Relaxed surfaces of Re5N2Ru (P2/m)

Miller indices refer to the conventional cell with roughly a = 4.9 Å, b = 2.8 Å, c = 28.4 Å, beta = 90.0°. A slab's termination, or an adsorbate's site, needn't be the most stable one. Unless it was free, the lattice is the bulk crystal's, which may come from another functional.

A (001) slab with ReRu5 beyond the crystal's formula (N22Re56Ru16), relaxed in r2SCAN:
94
Lattice="4.8675 0 0 0 5.608 0 0 0 56.4012" pbc="T T F"
N 4.077 1.447 7.543
N 4.077 4.161 7.543
N 1.558 0 7.589
Re 3.215 0 8.571
Re 3.21 2.804 8.649
Re 0.803 1.457 8.662
Re 0.803 4.151 8.662
Ru 1.573 0 10.757
Re 4.076 1.405 10.79
Ru 1.588 2.804 10.818
Re 4.076 4.203 10.79
Ru 3.249 0 12.928
Ru 3.263 2.804 12.943
Re 0.781 1.384 12.985
Re 0.781 4.224 12.985
Re 4.044 1.403 15.039
Re 4.044 4.205 15.039
Ru 1.581 0 15.09
Ru 1.581 2.804 15.092
Re 0.774 1.401 17.242
Re 0.774 4.207 17.242
Ru 3.261 0 17.28
Ru 3.261 2.804 17.28
Re 1.612 0 19.369
Re 4.051 1.403 19.358
Re 1.613 2.804 19.37
Re 4.051 4.205 19.358
N 0.804 1.402 20.729
N 0.804 4.206 20.729
N 3.244 0 20.767
N 3.243 2.804 20.769
Re 1.615 0 22.221
Re 4.054 1.402 22.206
Re 1.616 2.804 22.222
Re 4.054 4.206 22.206
Re 3.243 0 24.299
Re 0.806 1.402 24.299
Re 3.243 2.804 24.3
Re 0.806 4.206 24.299
N 1.622 0 25.725
N 4.054 1.402 25.717
N 1.622 2.804 25.726
N 4.054 4.206 25.717
Re 3.245 0 27.158
Re 0.809 1.402 27.155
Re 3.245 2.804 27.159
Re 0.809 4.206 27.155
Re 1.623 0 29.243
Re 4.059 1.402 29.246
Re 1.622 2.804 29.243
Re 4.059 4.206 29.246
N 3.245 0 30.676
N 0.814 1.402 30.684
N 3.245 2.804 30.675
N 0.814 4.206 30.684
Re 1.625 0 32.102
Re 4.062 1.402 32.102
Re 1.625 2.804 32.102
Re 4.062 4.206 32.102
Re 3.252 0 34.18
Re 0.813 1.402 34.195
Re 3.252 2.804 34.18
Re 0.813 4.206 34.195
N 1.624 0 35.634
N 1.625 2.804 35.632
N 4.064 1.402 35.672
N 4.064 4.206 35.672
Re 3.255 0 37.032
Re 0.817 1.403 37.044
Re 3.255 2.804 37.032
Re 0.817 4.205 37.044
Ru 1.607 0 39.121
Ru 1.606 2.804 39.121
Re 4.094 1.401 39.159
Re 4.094 4.207 39.159
Ru 3.286 0 41.311
Ru 3.287 2.804 41.309
Re 0.824 1.403 41.362
Re 0.824 4.205 41.362
Re 4.087 1.384 43.416
Re 4.087 4.224 43.416
Ru 1.618 0 43.474
Ru 1.604 2.804 43.458
Ru 3.294 0 45.644
Re 0.791 1.405 45.611
Ru 3.279 2.804 45.583
Re 0.791 4.203 45.611
Re 4.064 1.457 47.74
Re 4.064 4.151 47.74
Re 1.653 0 47.83
Re 1.657 2.804 47.752
N 3.31 0 48.812
N 0.791 1.447 48.858
N 0.791 4.161 48.858

A (001) slab with N2Re2Ru2 beyond the crystal's formula (N30Re72Ru16), relaxed in r2SCAN:
118
Lattice="2.804 0 0 0 9.735 0 0 0 66.3183" pbc="T T F"
N 1.402 0.778 7.466
N 0 3.358 7.525
N 0 7.883 7.515
Re 1.402 8.919 8.547
Re 0 1.65 8.583
Re 1.402 4.107 8.67
Re 0 6.451 8.729
Re 1.402 0.806 10.715
Re 0 8.106 10.717
Re 0 3.251 10.754
Re 1.402 5.675 10.849
N 0 1.607 12.211
N 1.402 4.044 12.24
N 1.402 8.92 12.239
N 0 6.491 12.275
Re 1.402 0.792 13.602
Re 0 3.23 13.609
Re 0 8.115 13.602
Re 1.402 5.661 13.662
Ru 0 1.58 15.709
Re 1.402 4.062 15.747
Ru 0 6.461 15.72
Re 1.402 8.941 15.742
Re 1.402 0.791 17.939
Ru 0 3.261 17.896
Re 1.402 5.656 17.949
Ru 0 8.135 17.897
Ru 0 1.586 20.048
Re 1.402 4.054 19.999
Ru 0 6.457 20.045
Re 1.402 8.925 19.999
Re 1.402 0.779 22.199
Ru 0 3.269 22.234
Re 1.402 5.646 22.199
Ru 0 8.137 22.233
Re 0 1.617 24.327
Re 1.402 4.056 24.315
Re 0 6.485 24.327
Re 1.402 8.924 24.315
N 1.402 0.809 25.686
N 0 3.248 25.725
N 1.402 5.677 25.685
N 0 8.116 25.724
Re 0 1.619 27.179
Re 1.402 4.058 27.164
Re 0 6.487 27.179
Re 1.402 8.925 27.164
Re 1.402 0.809 29.257
Re 0 3.246 29.257
Re 1.402 5.676 29.257
Re 0 8.113 29.257
N 0 1.624 30.683
N 1.402 4.055 30.675
N 0 6.491 30.683
N 1.402 8.922 30.675
Re 1.402 0.809 32.113
Re 0 3.246 32.116
Re 1.402 5.677 32.113
Re 0 8.113 32.116
Re 0 1.622 34.202
Re 1.402 4.058 34.205
Re 0 6.49 34.202
Re 1.402 8.926 34.205
N 1.402 0.812 35.643
N 0 3.244 35.635
N 1.402 5.68 35.643
N 0 8.111 35.635
Re 0 1.622 37.061
Re 1.402 4.059 37.061
Re 0 6.489 37.061
Re 1.402 8.926 37.061
Re 0 3.248 39.139
Re 0 8.116 39.139
Re 1.402 0.809 39.154
Re 1.402 5.677 39.154
N 0 1.619 40.594
N 1.402 4.058 40.632
N 0 6.487 40.594
N 1.402 8.926 40.634
Re 1.402 0.811 42.003
Re 0 3.25 41.991
Re 1.402 5.679 42.003
Re 0 8.117 41.992
Ru 0 1.598 44.084
Re 1.402 4.088 44.119
Ru 0 6.466 44.085
Re 1.402 8.957 44.12
Re 1.402 0.814 46.319
Ru 0 3.281 46.271
Re 1.402 5.678 46.319
Ru 0 8.146 46.274
Ru 0 1.606 48.423
Re 1.402 4.076 48.379
Ru 0 6.468 48.422
Re 1.402 8.947 48.369
Re 1.402 0.806 50.571
Ru 0 3.287 50.609
Re 1.402 5.661 50.577
Ru 0 8.141 50.598
Re 0 1.638 52.71
Re 1.402 4.075 52.716
Re 0 6.488 52.717
Re 1.402 8.941 52.656
N 0 8.112 54.043
N 1.402 0.824 54.079
N 0 3.26 54.107
N 1.402 5.683 54.079
Re 1.402 8.927 55.469
Re 0 1.617 55.564
Re 1.402 4.061 55.603
Re 0 6.496 55.602
Re 1.402 0.761 57.648
Re 0 8.152 57.589
Re 0 3.217 57.736
Re 1.402 5.683 57.771
N 0 1.509 58.794
N 0 6.719 58.803
N 1.402 4.089 58.852

A (001) slab with Re3Ru3 beyond the crystal's formula (N10Re28Ru8), relaxed in r2SCAN:
46
Lattice="2.804 0 0 0 4.8675 0 0 0 56.3221" pbc="T T F"
N 1.402 4.168 7.542
Re 0 3.229 8.569
Re 1.402 0.856 8.675
Re 1.402 4.095 10.723
Ru 0 1.584 10.754
Ru 0 3.279 12.886
Re 1.402 0.795 12.953
Re 1.402 4.061 14.992
Ru 0 1.605 15.051
Re 1.402 0.786 17.197
Ru 0 3.279 17.239
Re 0 1.624 19.327
Re 1.402 4.062 19.317
N 1.402 0.814 20.685
N 0 3.253 20.728
Re 0 1.623 22.181
Re 1.402 4.062 22.165
Re 1.402 0.811 24.258
Re 0 3.249 24.259
N 0 1.625 25.685
N 1.402 4.057 25.677
Re 1.402 0.81 27.114
Re 0 3.246 27.118
Re 0 1.622 29.204
Re 1.402 4.058 29.208
N 1.402 0.811 30.645
N 0 3.242 30.637
Re 0 1.619 32.063
Re 1.402 4.056 32.064
Re 0 3.244 34.142
Re 1.402 0.805 34.157
N 0 1.615 35.594
N 1.402 4.053 35.638
Re 1.402 0.806 37.005
Re 0 3.243 36.995
Ru 0 1.588 39.084
Re 1.402 4.081 39.125
Re 1.402 0.806 41.33
Ru 0 3.263 41.271
Ru 0 1.588 43.436
Re 1.402 4.073 43.369
Re 1.402 0.772 45.599
Ru 0 3.284 45.568
Re 1.402 4.012 47.647
Re 0 1.638 47.754
N 1.402 0.699 48.78

A (001) slab with N2Re3Ru3 beyond the crystal's formula (N12Re28Ru8), relaxed in r2SCAN:
48
Lattice="2.804 0 0 0 4.8675 0 0 0 56.4012" pbc="T T F"
N 0 1.6 7.521
N 1.402 4.052 7.487
Re 1.402 0.797 8.621
Re 0 3.244 8.595
Ru 0 1.596 10.772
Re 1.402 4.072 10.817
Ru 0 3.256 12.944
Re 1.402 0.801 12.973
Re 1.402 4.059 15.045
Ru 0 1.588 15.086
Re 1.402 0.789 17.244
Ru 0 3.268 17.277
Re 0 1.621 19.37
Re 1.402 4.059 19.354
N 1.402 0.812 20.732
N 0 3.252 20.764
Re 0 1.622 22.221
Re 1.402 4.058 22.204
Re 1.402 0.809 24.298
Re 0 3.247 24.299
N 0 1.623 25.724
N 1.402 4.055 25.719
Re 1.402 0.81 27.154
Re 0 3.245 27.158
Re 0 1.622 29.243
Re 1.402 4.058 29.247
N 1.402 0.812 30.682
N 0 3.244 30.677
Re 0 1.621 32.103
Re 1.402 4.059 32.103
Re 1.402 0.809 34.197
Re 0 3.245 34.18
N 0 1.616 35.637
N 1.402 4.056 35.669
Re 1.402 0.808 37.047
Re 0 3.247 37.031
Ru 0 1.6 39.124
Re 1.402 4.078 39.157
Ru 0 3.28 41.315
Re 1.402 0.808 41.356
Re 1.402 4.067 43.428
Ru 0 1.611 43.457
Re 1.402 0.796 45.584
Ru 0 3.272 45.629
Re 0 1.623 47.806
Re 1.402 4.07 47.78
N 1.402 0.815 48.914
N 0 3.268 48.88

A (001) slab with N2ReRu beyond the crystal's formula (N16Re36Ru8), relaxed in r2SCAN:
60
Lattice="2.804 0 0 0 4.8675 0 0 0 66.3183" pbc="T T F"
N 1.402 0.817 7.462
N 0 3.236 7.458
Re 0 1.629 8.59
Re 1.402 4.067 8.59
Re 0 3.254 10.734
Re 1.402 0.813 10.777
N 0 1.625 12.223
N 1.402 4.064 12.261
Re 1.402 0.81 13.634
Re 0 3.252 13.607
Ru 0 1.599 15.719
Re 1.402 4.081 15.75
Re 1.402 0.798 17.941
Ru 0 3.276 17.894
Ru 0 1.597 20.047
Re 1.402 4.063 20.002
Re 1.402 0.785 22.197
Ru 0 3.276 22.234
Re 0 1.623 24.327
Re 1.402 4.062 24.316
N 1.402 0.814 25.686
N 0 3.253 25.725
Re 0 1.623 27.179
Re 1.402 4.062 27.163
Re 1.402 0.811 29.257
Re 0 3.249 29.257
N 0 1.625 30.683
N 1.402 4.057 30.675
Re 1.402 0.81 32.113
Re 0 3.246 32.116
Re 0 1.621 34.202
Re 1.402 4.058 34.205
N 1.402 0.811 35.643
N 0 3.242 35.635
Re 0 1.619 37.061
Re 1.402 4.056 37.061
Re 0 3.245 39.139
Re 1.402 0.805 39.155
N 0 1.615 40.593
N 1.402 4.053 40.633
Re 1.402 0.806 42.003
Re 0 3.244 41.991
Ru 0 1.591 44.084
Re 1.402 4.082 44.121
Re 1.402 0.804 46.316
Ru 0 3.27 46.271
Ru 0 1.592 48.425
Re 1.402 4.069 48.377
Re 1.402 0.787 50.568
Ru 0 3.269 50.599
Re 0 1.615 52.712
Re 1.402 4.058 52.684
N 1.402 0.803 54.057
N 0 3.242 54.095
Re 1.402 4.054 55.541
Re 0 1.613 55.584
Re 1.402 0.8 57.728
Re 0 3.238 57.728
N 0 1.632 58.861
N 1.402 4.051 58.856

A (001) slab with N4Re4 beyond the crystal's formula (N12Re24Ru4), relaxed in r2SCAN:
40
Lattice="2.804 0 0 0 4.8675 0 0 0 47.8627" pbc="T T F"
N 0 1.625 7.45
N 1.402 4.053 7.451
Re 1.402 0.807 8.589
Re 0 3.241 8.581
Re 0 1.62 10.761
Re 1.402 4.054 10.775
N 1.402 0.809 12.232
N 0 3.24 12.213
Re 0 1.618 13.635
Re 1.402 4.056 13.64
Re 1.402 0.807 15.74
Re 0 3.247 15.722
N 0 1.62 17.173
N 1.402 4.057 17.218
Re 1.402 0.809 18.587
Re 0 3.247 18.574
Ru 0 1.593 20.67
Re 1.402 4.085 20.707
Re 1.402 0.802 22.904
Ru 0 3.272 22.852
Ru 0 1.599 25.01
Re 1.402 4.07 24.959
Re 1.402 0.786 27.156
Ru 0 3.278 27.193
Re 0 1.625 29.289
Re 1.402 4.062 29.276
N 1.402 0.815 30.645
N 0 3.252 30.69
Re 0 1.625 32.14
Re 1.402 4.065 32.123
Re 1.402 0.816 34.223
Re 0 3.253 34.228
N 0 1.631 35.65
N 1.402 4.063 35.631
Re 1.402 0.817 37.088
Re 0 3.252 37.102
Re 0 1.631 39.281
Re 1.402 4.065 39.274
N 1.402 0.819 40.411
N 0 3.247 40.413
